Relaxed structures from a DFT study of Sn on As's site in In3AlAs4 (P-43m)

They can include metastable forms and reference structures, such as a clean host or a free molecule. Learned potentials proposed many of the starting structures, and made any amorphous part.

A periodic cell (Al6As23In18Sn, charge +1), relaxed in HSE06:
48
Lattice="-5.9727 -5.9727 5.9727 -5.9727 5.9727 5.9727 -5.9727 0 -11.9455" pbc="T T T"
As -10.503 -1.511 -7.316
As -7.522 1.444 -7.342
In -8.731 -3.017 -5.976
Al -6.008 0.08 -5.982
In -9.072 3.02 -5.972
Al -11.963 -0.031 -5.947
Sn -10.692 -4.529 -4.656
As -4.572 1.489 -4.569
As -13.373 -1.469 -4.51
As -7.345 -1.382 -4.527
As -10.535 1.422 -4.543
In -11.948 3.029 -3.077
In -5.92 -2.934 -2.989
In -8.966 0.011 -3.002
In -3.049 0.015 -3.048
In -12.004 -2.97 -2.803
As -13.291 1.425 -1.515
As -7.422 1.46 -1.464
As -10.569 4.658 -1.521
As -10.486 -1.394 -1.396
As -4.53 -1.401 -1.429
In -8.972 3.04 -0.063
In -8.948 -2.931 0.045
Al -5.988 0.019 -0.027
Al -11.903 0.055 -0.019
As -1.529 -1.46 1.404
As -13.394 -1.387 1.355
As -4.548 1.403 1.415
As -10.504 1.486 1.416
As -7.434 4.55 1.409
As -7.382 -1.393 1.45
In -6.017 2.931 2.922
In -5.973 -2.975 2.995
In -11.965 -2.939 2.983
In -8.965 0.026 2.977
In -3.027 -0.025 3.004
In -14.664 -0.005 3.155
As -4.602 4.504 4.45
As -7.49 -4.518 4.459
As -10.517 -1.41 4.541
As -7.403 1.411 4.549
As -13.274 1.539 4.636
Al -6.171 5.838 5.783
In -8.974 -2.986 5.976
Al -11.919 -0.008 6.014
In -9.006 2.938 5.95
As -10.517 1.431 7.434
In -8.964 -0.007 8.959

A periodic cell (Al6As23In18Sn, charge +2, net moment 1 μB), relaxed in HSE06:
48
Lattice="-5.9727 -5.9727 5.9727 -5.9727 5.9727 5.9727 -5.9727 0 -11.9455" pbc="T T T"
As -7.5 1.42 -7.385
As -10.523 -1.52 -7.316
In -8.703 -2.931 -5.962
Al -11.952 -0.008 -5.964
Al -5.961 0.092 -5.994
In -9.055 3.002 -5.971
Sn -10.718 -4.477 -4.739
As -4.544 1.488 -4.567
As -7.3 -1.345 -4.519
As -10.522 1.411 -4.546
In -11.935 2.998 -3.06
In -8.942 0.026 -3.008
In -3.042 -0.002 -3.043
In -12.127 -2.824 -2.771
As -13.308 1.427 -1.48
As -7.409 1.46 -1.457
As -10.559 4.642 -1.529
As -10.458 -1.391 -1.412
As -4.524 -1.404 -1.419
In -8.958 3.03 -0.056
In -8.939 -2.953 0.032
Al -5.988 0.017 -0.017
Al -11.887 0.059 -0.012
As -13.365 -1.415 1.335
As -7.38 -1.412 1.44
As -4.564 1.419 1.434
As -10.482 1.479 1.418
As -7.428 4.555 1.409
As -1.567 -1.512 1.452
In -6.017 2.965 2.945
In -11.946 -2.96 2.982
In -5.974 -2.994 2.983
In -8.943 0.015 2.969
In -3.061 -0.034 2.997
In -11.869 3.034 2.975
In -14.608 -0.107 3.18
As -7.492 -4.515 4.476
As -10.519 -1.403 4.521
As -7.399 1.418 4.542
As -4.603 4.544 4.517
As -13.273 1.533 4.607
Al -6.285 5.789 5.823
In -9.016 2.917 5.943
In -9.019 -2.996 5.96
Al -11.924 -0.016 5.998
As -7.442 -1.438 7.387
As -10.531 1.414 7.422
In -8.987 0.019 8.985

A periodic cell (Al6As23In18Sn, charge +2, net moment 3 μB), relaxed in DD-RSH-CAM:
48
Lattice="-5.9727 -5.9727 5.9727 -5.9727 5.9727 5.9727 -5.9727 0 -11.9455" pbc="T T T"
As -7.437 1.422 -7.406
In -8.799 -2.816 -6.097
Al -5.961 0.055 -5.977
In -8.991 2.987 -5.955
Sn -10.59 -4.594 -4.616
As -4.551 1.476 -4.565
As -7.355 -1.37 -4.517
As -10.518 1.422 -4.542
In -5.945 -2.967 -2.985
In -8.951 0.035 -2.987
In -3.043 -0.009 -3.041
In -11.928 2.99 -3.017
In -12.073 -2.81 -2.832
As -10.476 -1.37 -1.386
As -4.547 -1.406 -1.427
As -13.359 1.423 -1.448
As -7.399 1.451 -1.439
As -10.554 4.553 -1.424
In -8.94 -2.965 0.018
Al -11.928 0.05 0.024
Al -5.99 0.009 -0.016
In -8.951 2.99 -0.005
As -1.492 -1.461 1.449
As -13.36 -1.425 1.391
As -7.397 -1.404 1.429
As -4.566 1.429 1.41
As -10.505 1.456 1.443
As -7.412 4.558 1.422
In -6.012 2.961 2.946
In -11.94 -2.97 2.995
In -5.983 -2.985 2.957
In -8.957 0.007 2.984
In -3.023 0.02 2.969
In -14.775 -0.096 3.134
As -7.465 -4.513 4.486
As -10.52 -1.407 4.538
As -4.593 -1.416 4.536
As -7.407 1.439 4.545
As -4.541 4.518 4.503
As -13.324 1.474 4.587
Al -6.222 5.77 5.746
In -9.004 2.957 5.943
In -9.002 -2.988 5.964
Al -11.931 -0.009 5.99
Al -5.984 0.031 5.976
As -7.429 -1.413 7.364
As -10.529 1.428 7.405
In -8.973 0.021 8.953

A periodic cell (Al6As23In18Sn, charge +1, net moment 2 μB), relaxed in DD-RSH-CAM:
48
Lattice="-5.9727 -5.9727 5.9727 -5.9727 5.9727 5.9727 -5.9727 0 -11.9455" pbc="T T T"
As -7.419 1.422 -7.418
In -8.818 -2.862 -5.995
Al -5.953 0.045 -5.991
In -8.985 2.99 -5.977
Sn -10.586 -4.616 -4.619
As -4.548 1.466 -4.564
As -7.33 -1.363 -4.512
As -10.512 1.424 -4.546
In -14.937 0 -2.96
In -8.946 0.031 -2.989
In -3.03 -0.01 -3.04
In -11.939 2.993 -3.018
In -11.993 -2.84 -2.855
As -10.463 -1.37 -1.375
As -4.535 -1.423 -1.433
As -13.351 1.431 -1.428
As -7.392 1.442 -1.434
As -10.53 4.553 -1.439
In -8.929 -2.974 0.027
Al -11.929 0.034 0.028
Al -5.976 -0.011 -0.018
In -8.952 2.982 -0.01
As -13.365 -1.43 1.408
As -7.377 -1.423 1.444
As -10.498 1.444 1.446
As -4.544 1.408 1.403
As -7.414 4.534 1.42
In -5.993 2.937 2.935
In -11.935 -2.975 2.998
In -5.969 -3.004 2.99
In -8.947 -0.008 2.989
In -2.995 -0.009 2.958
In -11.912 2.996 2.991
In -14.787 -0.026 3.109
As -7.464 -4.555 4.475
As -10.505 -1.426 4.548
As -7.404 1.421 4.538
As -4.566 4.486 4.485
As -4.552 -1.431 4.551
As -13.3 1.466 4.606
Al -6.147 5.819 5.827
In -9.01 2.928 5.95
In -8.963 -3.007 5.962
Al -11.925 -0.028 6.005
Al -5.973 0.013 5.972
As -7.409 -1.422 7.386
As -10.518 1.404 7.424
As -7.479 4.469 7.388

A periodic cell (Al6As23In18Sn, charge -1), relaxed in DD-RSH-CAM:
48
Lattice="-5.9727 -5.9727 5.9727 -5.9727 5.9727 5.9727 -5.9727 0 -11.9455" pbc="T T T"
As -7.413 1.453 -7.396
In -8.919 -2.921 -5.999
Al -5.962 0.022 -5.998
In -8.959 2.985 -5.959
Sn -10.54 -4.57 -4.575
As -7.364 -1.382 -4.551
As -4.53 1.436 -4.574
As -10.517 1.429 -4.548
In -5.994 -2.975 -2.981
In -14.933 0.029 -2.955
In -8.963 -0.005 -2.994
In -3.004 -0.008 -3.027
In -11.925 2.994 -2.998
In -5.946 2.967 -2.99
In -11.95 -2.917 -2.947
As -10.516 -1.377 -1.384
As -4.541 -1.434 -1.438
As -7.399 1.425 -1.436
As -13.34 1.454 -1.436
As -10.502 4.515 -1.398
In -8.945 -2.973 -0.013
Al -11.955 0.021 0.032
Al -5.97 -0.006 -0.02
In -8.973 2.948 0.015
As -13.346 -1.455 1.448
As -7.394 -1.418 1.428
As -4.528 1.421 1.378
As -7.405 4.514 1.423
As -10.527 1.426 1.47
In -5.959 2.943 2.947
In -5.965 -2.962 3.005
In -14.886 -0.025 3.037
In -8.961 -0.012 2.995
In -2.962 0.031 2.952
As -7.438 -4.553 4.492
As -4.524 -1.37 4.509
As -7.407 1.43 4.533
As -4.548 4.489 4.495
As -10.513 -1.435 4.556
As -13.337 1.422 4.583
Al -6.056 5.875 5.877
In -8.927 -2.974 5.972
Al -11.938 -0.012 6.001
Al -5.975 0.007 5.965
In -8.998 2.945 5.973
As -7.423 -1.38 7.414
As -10.539 1.42 7.432
As -7.443 4.491 7.381

A periodic cell (Al6As23In18Sn, net moment 1 μB), relaxed in DD-RSH-CAM:
48
Lattice="-5.9727 -5.9727 5.9727 -5.9727 5.9727 5.9727 -5.9727 0 -11.9455" pbc="T T T"
As -10.494 -1.448 -7.367
As -7.465 1.447 -7.367
In -8.817 -2.98 -5.974
Al -11.953 -0.019 -5.957
Al -5.978 0.048 -5.993
In -9.013 2.997 -5.959
Sn -10.595 -4.569 -4.581
As -4.541 1.452 -4.57
As -13.388 -1.422 -4.511
As -7.346 -1.386 -4.538
As -10.525 1.421 -4.54
In -5.948 -2.957 -2.98
In -14.939 0.011 -2.967
In -8.959 -0.003 -2.998
In -3.015 -0.004 -3.034
In -11.934 3.008 -3.029
In -11.975 -2.947 -2.88
As -13.313 1.433 -1.469
As -10.526 4.582 -1.457
As -10.496 -1.39 -1.392
As -4.528 -1.419 -1.427
As -7.405 1.436 -1.447
In -8.942 -2.963 0.011
Al -11.918 0.031 0.008
Al -5.975 0.002 -0.016
In -8.966 2.994 -0.026
As -13.35 -1.437 1.401
As -7.384 -1.415 1.44
As -4.532 1.405 1.404
As -10.51 1.456 1.441
As -7.41 4.529 1.415
In -5.982 2.934 2.939
In -11.932 -2.984 2.986
In -5.966 -2.974 3.006
In -8.958 0.004 2.983
In -2.99 -0.007 2.987
In -14.776 -0.008 3.061
As -7.456 -4.544 4.483
As -10.507 -1.428 4.548
As -7.398 1.413 4.542
As -4.573 4.493 4.481
As -13.307 1.469 4.598
Al -6.099 5.858 5.847
In -8.945 -2.986 5.981
Al -11.925 -0.014 6.001
In -8.995 2.933 5.964
As -10.53 1.423 7.431
As -7.468 4.495 7.383

A periodic cell (Al6As23In18Sn, charge +3, net moment 2 μB), relaxed in DD-RSH-CAM:
48
Lattice="-5.9727 -5.9727 5.9727 -5.9727 5.9727 5.9727 -5.9727 0 -11.9455" pbc="T T T"
As -7.458 1.4 -7.373
As -10.554 -1.5 -7.343
In -8.682 -2.844 -6.084
Al -5.951 0.074 -5.958
Al -11.944 0 -5.949
In -9.017 2.968 -5.947
Sn -10.772 -4.515 -4.773
As -4.537 1.483 -4.553
As -7.315 -1.366 -4.496
As -10.506 1.39 -4.533
In -8.933 0.026 -2.976
In -3.038 -0.019 -3.036
In -11.912 2.97 -3.041
In -12.085 -2.82 -2.75
As -13.315 1.393 -1.468
As -10.573 4.612 -1.482
As -10.45 -1.38 -1.372
As -4.527 -1.405 -1.409
As -7.39 1.457 -1.438
In -8.926 -2.962 0.046
Al -5.986 0.004 -0.011
Al -11.886 0.058 0.021
In -8.944 3.019 -0.03
As -13.369 -1.407 1.352
As -7.373 -1.41 1.446
As -4.556 1.395 1.427
As -10.478 1.47 1.435
As -7.401 4.561 1.42
As -1.507 -1.49 1.465
In -6.017 2.932 2.931
In -11.94 -2.96 2.994
In -5.966 -3.01 2.954
In -8.939 0.009 2.986
In -3.033 -0.018 3.001
In -11.871 3.009 2.991
In -14.642 -0.141 3.211
As -7.441 -4.521 4.51
As -10.505 -1.413 4.538
As -4.539 4.486 4.485
As -7.382 1.415 4.561
As -13.281 1.507 4.617
Al -6.281 5.657 5.692
In -8.999 2.928 5.939
In -9.011 -3.01 5.976
Al -11.904 -0.02 6
As -7.403 -1.463 7.376
As -10.505 1.407 7.415
In -8.959 -0.004 8.954

A periodic cell (Al6As23In18Sn, charge +1), relaxed in DD-RSH-CAM:
48
Lattice="-5.9727 -5.9727 5.9727 -5.9727 5.9727 5.9727 -5.9727 0 -11.9455" pbc="T T T"
As -10.504 -1.51 -7.308
As -7.524 1.44 -7.337
In -8.726 -3.02 -5.975
Al -6.007 0.081 -5.983
In -9.075 3.021 -5.969
Al -11.963 -0.032 -5.946
Sn -10.694 -4.54 -4.659
As -4.575 1.488 -4.572
As -13.368 -1.469 -4.512
As -7.341 -1.378 -4.529
As -10.538 1.417 -4.545
In -11.945 3.031 -3.078
In -5.92 -2.933 -2.989
In -8.966 0.011 -3.002
In -3.05 0.015 -3.049
In -12.003 -2.972 -2.797
As -13.284 1.421 -1.516
As -7.419 1.459 -1.461
As -10.572 4.665 -1.521
As -10.487 -1.39 -1.391
As -4.531 -1.398 -1.425
In -8.975 3.042 -0.066
In -8.947 -2.931 0.046
Al -5.989 0.02 -0.028
Al -11.902 0.056 -0.018
As -1.528 -1.457 1.402
As -13.393 -1.382 1.351
As -7.378 -1.389 1.449
As -4.549 1.398 1.412
As -10.506 1.484 1.414
As -7.433 4.552 1.405
In -6.018 2.929 2.919
In -5.972 -2.974 2.996
In -11.967 -2.937 2.982
In -8.966 0.027 2.977
In -3.03 -0.027 3.006
In -14.667 0.003 3.151
As -4.605 4.505 4.449
As -7.489 -4.519 4.46
As -10.52 -1.407 4.544
As -7.399 1.407 4.552
As -13.269 1.538 4.641
Al -6.174 5.834 5.778
In -9.006 2.936 5.95
In -8.974 -2.985 5.977
Al -11.919 -0.009 6.015
As -10.52 1.428 7.432
In -8.963 -0.007 8.959

A periodic cell (Al6As23In18Sn, charge +2, net moment 1 μB), relaxed in DD-RSH-CAM:
48
Lattice="-5.9727 -5.9727 5.9727 -5.9727 5.9727 5.9727 -5.9727 0 -11.9455" pbc="T T T"
As -7.505 1.415 -7.376
As -10.525 -1.528 -7.3
In -8.696 -2.95 -5.953
Al -11.951 -0.012 -5.96
Al -5.963 0.093 -5.995
In -9.058 3.006 -5.968
Sn -10.721 -4.503 -4.727
As -4.552 1.49 -4.571
As -7.294 -1.344 -4.522
As -10.525 1.405 -4.547
In -11.93 3.002 -3.06
In -8.941 0.022 -3.007
In -3.045 0 -3.046
In -12.121 -2.841 -2.775
As -13.298 1.419 -1.483
As -7.407 1.458 -1.454
As -10.56 4.659 -1.535
As -10.461 -1.392 -1.41
As -4.525 -1.398 -1.413
In -8.963 3.038 -0.064
In -8.937 -2.952 0.034
Al -5.988 0.02 -0.017
Al -11.884 0.056 -0.013
As -13.364 -1.408 1.329
As -7.374 -1.406 1.438
As -4.564 1.413 1.433
As -10.486 1.479 1.411
As -7.426 4.558 1.406
As -1.566 -1.509 1.452
In -6.017 2.964 2.942
In -11.952 -2.954 2.981
In -5.971 -2.992 2.983
In -8.943 0.019 2.968
In -3.065 -0.039 3.006
In -11.867 3.036 2.979
In -14.619 -0.072 3.156
As -7.492 -4.514 4.475
As -10.522 -1.398 4.523
As -7.391 1.413 4.548
As -4.609 4.551 4.52
As -13.265 1.533 4.615
Al -6.296 5.786 5.815
In -9.016 2.915 5.943
In -9.019 -2.993 5.96
Al -11.925 -0.016 5.998
As -7.436 -1.439 7.386
As -10.534 1.409 7.419
In -8.983 0.016 8.983
